Relaxed structures from a DFT study of interstitial N at the perfect 60° dislocation in Si (Fd-3m)

They can include metastable forms and reference structures, such as a clean host or a free molecule. Learned potentials proposed many of the starting structures, and made any amorphous part.

The host after the guest has left (Si576), relaxed in r2SCAN:
576
Lattice="18.2425 -18.9558 -1.0481 21.6862 18.9558 0.6063 0 0 15.3992" pbc="T T T"
Si 23.795 -0.41 -0.194
Si 25.926 0.436 -0.221
Si 17.618 -2.754 -0.059
Si 19.852 -16.196 0.038
Si 22.129 -15.4 0.041
Si 15.469 -3.589 0.013
Si 22.082 -3.561 -0.033
Si 24.284 -2.746 -0.016
Si 15.527 -15.41 0.092
Si 22.285 -13.03 0.084
Si 24.555 -12.267 0.119
Si 17.863 -12.237 0.105
Si 17.895 -9.879 0.118
Si 24.594 -9.873 0.113
Si 20.103 -9.08 0.091
Si 20.04 -6.718 0.057
Si 26.837 -6.645 0.117
Si 15.636 -5.941 0.095
Si 22.248 -5.925 0.053
Si 29.083 -3.289 0.112
Si 15.661 -13.061 0.154
Si 13.541 -9.138 0.189
Si 26.849 -9.071 0.168
Si 13.494 -6.823 0.156
Si 29.091 -5.747 0.173
Si 11.287 -3.179 0.151
Si 31.551 -2.583 0.332
Si 10.882 -0.93 0.338
Si 32.424 -0.302 0.308
Si 11.338 -9.863 0.358
Si 9.121 -6.147 0.488
Si 6.909 -6.799 0.607
Si 9.133 -3.861 0.595
Si 38.872 -0.428 0.587
Si 34.669 0.403 0.616
Si 35.003 2.759 0.748
Si 4.984 -2.757 0.767
Si 30.862 3.779 0.823
Si 29.21 0.762 0.857
Si 33.035 6.793 0.902
Si 5.43 -0.419 0.985
Si 7.703 0.307 1.049
Si 1.198 0.412 1.019
Si 30.841 6.077 0.963
Si 8.4 2.617 1.142
Si 28.601 9.848 1.134
Si 28.723 3.01 1.183
Si 10.84 3.291 1.345
Si 10.841 5.745 1.298
Si 26.467 6.759 1.283
Si 13.084 9.065 1.313
Si 26.411 9.089 1.283
Si 24.464 3.575 1.438
Si 17.674 5.92 1.426
Si 24.304 5.926 1.373
Si 13.093 6.639 1.358
Si 19.887 6.713 1.422
Si 19.833 9.078 1.4
Si 15.336 9.88 1.369
Si 22.048 9.874 1.373
Si 22.091 12.234 1.403
Si 15.378 12.282 1.366
Si 17.655 13.038 1.423
Si 24.3 13.057 1.352
Si 24.451 15.41 1.431
Si 15.618 2.73 1.491
Si 22.309 2.747 1.517
Si 17.825 3.553 1.505
Si 17.819 15.41 1.479
Si 20.118 16.196 1.496
Si 27.272 -0.292 1.647
Si 13.965 -0.453 1.677
Si 20.521 -0.41 1.719
Si 16.104 0.393 1.66
Si 22.697 0.403 1.716
Si 18.743 -3.564 1.883
Si 25.536 -3.499 1.931
Si 14.366 -2.803 1.932
Si 20.924 -2.757 1.868
Si 16.549 -16.225 2
Si 18.781 -15.391 1.971
Si 18.943 -13.031 2.02
Si 21.179 -12.233 2.009
Si 21.222 -9.865 2.015
Si 16.796 -9.091 2.048
Si 23.458 -9.077 2.027
Si 16.731 -6.738 2.021
Si 23.415 -6.698 1.986
Si 18.914 -5.923 1.973
Si 25.649 -5.882 2.018
Si 27.78 -2.613 1.976
Si 14.588 -12.253 2.083
Si 14.613 -9.917 2.108
Si 27.974 -9.916 2.111
Si 30.225 -6.606 2.127
Si 12.427 -6.185 2.133
Si 12.355 -3.903 2.055
Si 31.276 0.689 2.124
Si 32.512 -5.852 2.239
Si 10.233 -9.159 2.317
Si 32.636 -3.458 2.279
Si 10.221 -6.86 2.377
Si 34.992 -2.743 2.378
Si 37.824 0.389 2.515
Si 5.861 -5.979 2.557
Si 8.113 -2.957 2.557
Si 35.569 -0.428 2.554
Si 5.928 -3.65 2.661
Si 31.78 2.913 2.728
Si 33.981 3.616 2.682
Si 10.835 -0.896 2.784
Si 34.07 5.947 2.787
Si 2.212 -0.408 2.945
Si 29.744 6.787 2.941
Si 8.556 -0.674 2.97
Si 4.492 0.4 2.964
Si 4.965 2.74 3.014
Si 29.706 9.097 3.022
Si 7.306 3.465 3.072
Si 7.424 5.858 3.101
Si 27.702 3.624 3.235
Si 27.59 5.969 3.174
Si 9.711 6.603 3.2
Si 11.961 9.913 3.217
Si 25.318 9.907 3.203
Si 12.147 2.628 3.324
Si 14.285 5.883 3.303
Si 16.517 6.704 3.338
Si 23.197 6.721 3.3
Si 16.476 9.087 3.305
Si 23.138 9.076 3.289
Si 18.717 9.87 3.326
Si 18.764 12.239 3.347
Si 25.342 12.239 3.257
Si 21.009 13.029 3.342
Si 18.989 2.755 3.45
Si 25.579 2.782 3.366
Si 14.393 3.499 3.381
Si 21.175 3.561 3.425
Si 21.008 5.92 3.351
Si 21.182 15.389 3.413
Si 23.43 16.213 3.39
Si 12.68 0.308 3.505
Si 17.209 -0.419 3.627
Si 23.953 -0.392 3.634
Si 19.371 0.406 3.613
Si 26.138 0.478 3.592
Si 22.101 -3.551 3.809
Si 17.622 -2.761 3.797
Si 24.319 -2.741 3.823
Si 19.833 -16.197 3.886
Si 15.479 -15.423 3.925
Si 22.113 -15.395 3.889
Si 22.278 -13.028 3.933
Si 20.101 -9.08 3.937
Si 20.045 -6.715 3.901
Si 15.633 -5.951 3.949
Si 22.258 -5.918 3.896
Si 15.477 -3.597 3.857
Si 11.21 -2.997 3.865
Si 15.638 -13.07 3.989
Si 24.549 -12.265 3.966
Si 17.848 -12.245 3.95
Si 17.889 -9.885 3.965
Si 24.592 -9.872 3.96
Si 26.847 -9.072 4.016
Si 26.834 -6.648 3.966
Si 29.084 -5.758 4.024
Si 29.073 -3.309 3.965
Si 13.543 -9.179 4.064
Si 13.506 -6.869 4.058
Si 11.339 -9.907 4.204
Si 31.497 -2.63 4.189
Si 32.074 -0.302 4.165
Si 9.129 -6.1 4.328
Si 6.922 -6.782 4.445
Si 9.127 -3.801 4.42
Si 38.815 -0.429 4.435
Si 34.412 0.419 4.395
Si 5.004 -2.759 4.637
Si 34.936 2.744 4.585
Si 30.821 3.76 4.74
Si 33.025 6.74 4.745
Si 30.817 6.06 4.843
Si 5.532 -0.433 4.887
Si 1.143 0.416 4.859
Si 7.876 0.286 4.991
Si 8.436 2.623 5.004
Si 28.61 9.86 4.975
Si 26.452 6.812 5.068
Si 26.407 9.129 5.096
Si 28.721 2.967 5.245
Si 10.857 3.3 5.204
Si 10.848 5.752 5.152
Si 24.311 5.93 5.213
Si 13.097 6.644 5.208
Si 13.086 9.07 5.163
Si 15.339 9.877 5.224
Si 22.048 9.876 5.225
Si 15.382 12.272 5.225
Si 24.305 13.046 5.214
Si 15.608 2.731 5.337
Si 24.466 3.575 5.287
Si 17.67 5.922 5.279
Si 19.886 6.715 5.275
Si 19.83 9.084 5.256
Si 22.088 12.238 5.261
Si 17.658 13.026 5.281
Si 17.825 15.391 5.347
Si 24.461 15.404 5.301
Si 22.311 2.752 5.354
Si 17.822 3.551 5.355
Si 20.11 16.189 5.351
Si 13.833 -0.499 5.498
Si 20.554 -0.409 5.534
Si 15.998 0.382 5.493
Si 22.725 0.409 5.506
Si 27.233 -0.329 5.62
Si 18.752 -3.566 5.732
Si 20.933 -2.757 5.71
Si 16.507 -16.229 5.839
Si 18.753 -15.402 5.816
Si 23.407 -6.705 5.836
Si 18.923 -5.925 5.821
Si 12.283 -3.736 5.817
Si 25.528 -3.511 5.785
Si 14.368 -2.807 5.768
Si 27.773 -2.643 5.837
Si 18.927 -13.04 5.867
Si 14.598 -12.272 5.938
Si 21.167 -12.24 5.859
Si 21.214 -9.871 5.864
Si 16.799 -9.09 5.897
Si 23.452 -9.085 5.876
Si 16.74 -6.736 5.869
Si 12.38 -6.062 5.946
Si 25.641 -5.892 5.87
Si 14.628 -9.946 5.966
Si 27.972 -9.915 5.96
Si 30.219 -6.609 5.981
Si 32.505 -5.858 6.095
Si 32.619 -3.469 6.134
Si 10.242 -9.151 6.152
Si 10.217 -6.847 6.212
Si 34.963 -2.744 6.224
Si 31.359 0.636 6.218
Si 35.419 -0.407 6.348
Si 37.722 0.392 6.343
Si 29.075 0.879 6.336
Si 5.881 -5.979 6.408
Si 8.178 -2.955 6.428
Si 5.978 -3.646 6.521
Si 31.819 2.916 6.617
Si 34.002 3.624 6.553
Si 34.079 5.95 6.643
Si 2.152 -0.4 6.776
Si 4.428 0.411 6.774
Si 29.725 6.817 6.804
Si 8.767 -0.732 6.926
Si 4.956 2.742 6.852
Si 7.302 3.478 6.91
Si 7.421 5.865 6.944
Si 29.71 9.122 6.873
Si 27.572 3.891 7.049
Si 27.509 6.168 7.016
Si 9.709 6.607 7.048
Si 23.209 6.722 7.146
Si 23.146 9.075 7.137
Si 11.959 9.912 7.068
Si 25.337 9.88 7.064
Si 25.364 12.221 7.111
Si 12.151 2.596 7.182
Si 25.564 2.785 7.22
Si 14.391 3.49 7.233
Si 14.282 5.877 7.155
Si 21.019 5.916 7.198
Si 16.513 6.705 7.193
Si 16.47 9.091 7.165
Si 18.711 9.875 7.185
Si 18.752 12.248 7.215
Si 20.997 13.032 7.199
Si 23.403 16.217 7.238
Si 18.996 2.754 7.295
Si 21.184 3.555 7.273
Si 21.157 15.395 7.276
Si 17.213 -0.414 7.434
Si 12.745 0.281 7.428
Si 19.39 0.405 7.43
Si 23.803 -0.404 7.485
Si 25.943 0.43 7.451
Si 17.618 -2.756 7.636
Si 19.826 -16.203 7.728
Si 22.112 -15.405 7.734
Si 22.248 -5.925 7.746
Si 15.469 -3.591 7.709
Si 22.089 -3.56 7.657
Si 24.294 -2.741 7.668
Si 15.482 -15.43 7.791
Si 22.276 -13.035 7.779
Si 24.548 -12.273 7.816
Si 17.844 -12.247 7.801
Si 17.887 -9.887 7.815
Si 24.589 -9.878 7.81
Si 20.097 -9.084 7.787
Si 20.039 -6.721 7.752
Si 26.828 -6.654 7.818
Si 15.635 -5.944 7.792
Si 29.064 -3.313 7.828
Si 11.291 -3.18 7.85
Si 15.639 -13.078 7.85
Si 13.54 -9.145 7.884
Si 26.843 -9.078 7.866
Si 13.495 -6.828 7.852
Si 29.077 -5.763 7.881
Si 10.888 -0.931 8.038
Si 11.344 -9.882 8.05
Si 31.492 -2.644 8.056
Si 9.123 -6.146 8.187
Si 32.141 -0.34 8.212
Si 6.913 -6.8 8.305
Si 9.137 -3.86 8.294
Si 38.723 -0.404 8.294
Si 34.427 0.409 8.325
Si 4.987 -2.76 8.463
Si 34.943 2.738 8.455
Si 30.826 3.801 8.596
Si 33.037 6.768 8.592
Si 5.439 -0.423 8.681
Si 7.71 0.307 8.746
Si 1.107 0.414 8.718
Si 30.832 6.095 8.694
Si 28.977 0.942 8.754
Si 8.403 2.617 8.839
Si 28.603 9.848 8.835
Si 28.636 3.19 8.956
Si 10.842 3.291 9.043
Si 10.842 5.745 8.996
Si 26.449 6.799 9.006
Si 13.083 9.066 9.013
Si 26.403 9.117 8.994
Si 24.304 13.046 9.049
Si 24.461 3.579 9.142
Si 17.676 5.92 9.124
Si 24.301 5.93 9.074
Si 13.094 6.639 9.056
Si 19.891 6.712 9.119
Si 19.835 9.076 9.1
Si 15.331 9.89 9.084
Si 22.05 9.871 9.071
Si 22.093 12.231 9.102
Si 15.362 12.296 9.099
Si 17.639 13.057 9.147
Si 24.455 15.401 9.128
Si 15.621 2.73 9.188
Si 22.306 2.75 9.217
Si 17.829 3.553 9.201
Si 17.774 15.437 9.23
Si 20.078 16.205 9.216
Si 13.971 -0.453 9.374
Si 20.514 -0.411 9.405
Si 27.153 -0.302 9.404
Si 16.11 0.393 9.355
Si 22.685 0.405 9.396
Si 18.744 -3.564 9.578
Si 25.51 -3.505 9.627
Si 14.369 -2.803 9.63
Si 20.926 -2.758 9.56
Si 16.532 -16.224 9.694
Si 18.769 -15.396 9.661
Si 18.936 -13.033 9.714
Si 21.172 -12.237 9.704
Si 21.216 -9.869 9.711
Si 16.794 -9.093 9.746
Si 23.451 -9.084 9.724
Si 16.73 -6.739 9.717
Si 23.404 -6.704 9.683
Si 18.914 -5.924 9.67
Si 25.634 -5.893 9.716
Si 27.742 -2.625 9.679
Si 14.58 -12.262 9.784
Si 14.609 -9.923 9.805
Si 27.966 -9.927 9.81
Si 30.201 -6.625 9.837
Si 12.431 -6.186 9.83
Si 12.358 -3.904 9.753
Si 10.239 -9.161 10.01
Si 32.475 -5.832 9.979
Si 30.968 0.675 10.021
Si 10.226 -6.862 10.072
Si 32.534 -3.421 10.051
Si 34.9 -2.699 10.131
Si 5.863 -5.978 10.255
Si 8.118 -2.956 10.254
Si 35.321 -0.349 10.34
Si 37.669 0.407 10.252
Si 5.934 -3.65 10.357
Si 33.972 3.589 10.413
Si 10.842 -0.898 10.482
Si 31.764 2.863 10.476
Si 34.059 5.928 10.489
Si 2.197 -0.407 10.612
Si 4.483 0.398 10.645
Si 8.564 -0.674 10.667
Si 4.959 2.736 10.704
Si 29.735 6.809 10.663
Si 29.705 9.113 10.731
Si 7.303 3.461 10.766
Si 7.419 5.852 10.797
Si 27.565 6.032 10.912
Si 9.707 6.596 10.897
Si 11.954 9.9 10.918
Si 25.316 9.914 10.919
Si 12.149 2.627 11.022
Si 27.662 3.706 10.999
Si 14.286 5.882 11.001
Si 16.519 6.7 11.038
Si 23.194 6.722 11.002
Si 16.477 9.083 11.008
Si 23.138 9.075 10.989
Si 18.718 9.867 11.025
Si 18.764 12.238 11.048
Si 25.345 12.242 10.962
Si 21.01 13.028 11.038
Si 18.987 2.753 11.148
Si 25.561 2.797 11.084
Si 14.395 3.498 11.079
Si 21.171 3.559 11.126
Si 21.007 5.918 11.051
Si 21.182 15.389 11.105
Si 23.431 16.21 11.081
Si 12.686 0.308 11.204
Si 17.212 -0.418 11.326
Si 23.874 -0.397 11.339
Si 19.374 0.405 11.31
Si 26.026 0.477 11.312
Si 22.09 -3.552 11.508
Si 17.626 -2.761 11.495
Si 24.3 -2.741 11.525
Si 19.836 -16.198 11.573
Si 22.113 -15.4 11.581
Si 15.583 -15.337 11.634
Si 22.272 -13.035 11.628
Si 20.112 -9.068 11.636
Si 20.046 -6.708 11.6
Si 15.636 -5.949 11.648
Si 22.255 -5.917 11.596
Si 15.48 -3.595 11.555
Si 11.214 -2.999 11.564
Si 15.682 -13.006 11.694
Si 24.54 -12.279 11.663
Si 17.881 -12.21 11.65
Si 17.905 -9.86 11.665
Si 24.575 -9.892 11.659
Si 26.824 -9.106 11.716
Si 26.786 -6.698 11.668
Si 29.016 -5.836 11.729
Si 28.941 -3.43 11.677
Si 13.547 -9.176 11.764
Si 13.509 -6.866 11.757
Si 11.341 -9.901 11.901
Si 31.237 -2.661 11.947
Si 9.132 -6.1 12.025
Si 6.922 -6.772 12.148
Si 9.129 -3.801 12.119
Si 38.826 -0.428 12.086
Si 30.796 -0.323 12.183
Si 5.01 -2.758 12.33
Si 35.07 2.909 12.331
Si 34.525 0.653 12.398
Si 30.844 3.77 12.448
Si 33.032 6.748 12.446
Si 1.15 0.417 12.526
Si 5.534 -0.431 12.57
Si 30.824 6.07 12.553
Si 7.877 0.286 12.684
Si 8.434 2.623 12.7
Si 28.606 9.874 12.68
Si 26.442 6.828 12.809
Si 26.404 9.142 12.82
Si 28.779 2.883 12.894
Si 10.856 3.298 12.902
Si 10.847 5.749 12.851
Si 24.302 5.937 12.92
Si 13.097 6.639 12.907
Si 13.084 9.064 12.863
Si 15.337 9.872 12.923
Si 22.049 9.874 12.924
Si 15.38 12.268 12.926
Si 24.307 13.05 12.914
Si 15.607 2.729 13.037
Si 24.446 3.584 12.997
Si 17.671 5.915 12.977
Si 19.885 6.71 12.974
Si 19.833 9.076 12.951
Si 22.093 12.235 12.954
Si 17.655 13.03 12.975
Si 17.821 15.399 13.034
Si 24.467 15.407 12.992
Si 20.113 16.189 13.039
Si 22.297 2.754 13.062
Si 17.822 3.546 13.054
Si 13.835 -0.5 13.2
Si 20.538 -0.408 13.247
Si 16.001 0.381 13.195
Si 22.702 0.41 13.229
Si 27.096 -0.342 13.312
Si 18.753 -3.561 13.434
Si 20.933 -2.754 13.415
Si 16.565 -16.212 13.545
Si 18.794 -15.391 13.52
Si 23.395 -6.712 13.54
Si 18.929 -5.917 13.523
Si 12.283 -3.737 13.518
Si 25.487 -3.53 13.496
Si 14.369 -2.808 13.468
Si 27.706 -2.653 13.548
Si 32.396 0.676 13.536
Si 18.945 -13.03 13.568
Si 14.635 -12.23 13.645
Si 21.179 -12.237 13.56
Si 21.215 -9.87 13.565
Si 16.815 -9.071 13.599
Si 23.449 -9.09 13.578
Si 16.747 -6.722 13.571
Si 12.38 -6.062 13.647
Si 25.623 -5.908 13.575
Si 14.645 -9.914 13.67
Si 27.969 -9.92 13.661
Si 30.214 -6.616 13.676
Si 29.137 0.652 13.655
Si 32.503 -5.841 13.777
Si 32.598 -3.435 13.801
Si 10.24 -9.15 13.85
Si 10.215 -6.847 13.911
Si 34.986 -2.71 13.901
Si 5.879 -5.972 14.111
Si 8.177 -2.955 14.128
Si 35.673 -0.411 14.088
Si 37.898 0.392 14.054
Si 5.975 -3.64 14.222
Si 31.944 2.911 14.252
Si 34.081 3.735 14.275
Si 2.172 -0.398 14.447
Si 34.111 6.035 14.363
Si 4.441 0.411 14.459
Si 4.958 2.744 14.548
Si 29.725 6.826 14.498
Si 8.76 -0.731 14.625
Si 7.303 3.477 14.608
Si 7.419 5.864 14.644
Si 29.704 9.128 14.572
Si 27.622 3.779 14.723
Si 27.539 6.082 14.704
Si 9.708 6.604 14.748
Si 23.143 9.078 14.84
Si 11.959 9.906 14.769
Si 25.333 9.891 14.776
Si 25.361 12.231 14.818
Si 12.149 2.595 14.882
Si 25.561 2.781 14.914
Si 14.389 3.488 14.933
Si 14.281 5.874 14.855
Si 21.015 5.917 14.902
Si 16.514 6.696 14.89
Si 23.203 6.725 14.853
Si 16.475 9.078 14.857
Si 18.714 9.866 14.876
Si 18.762 12.236 14.896
Si 21.004 13.027 14.889
Si 23.415 16.219 14.926
Si 18.99 2.753 15
Si 21.177 3.556 14.98
Si 21.175 15.388 14.954
Si 17.21 -0.413 15.142
Si 12.742 0.28 15.128
Si 19.386 0.405 15.144
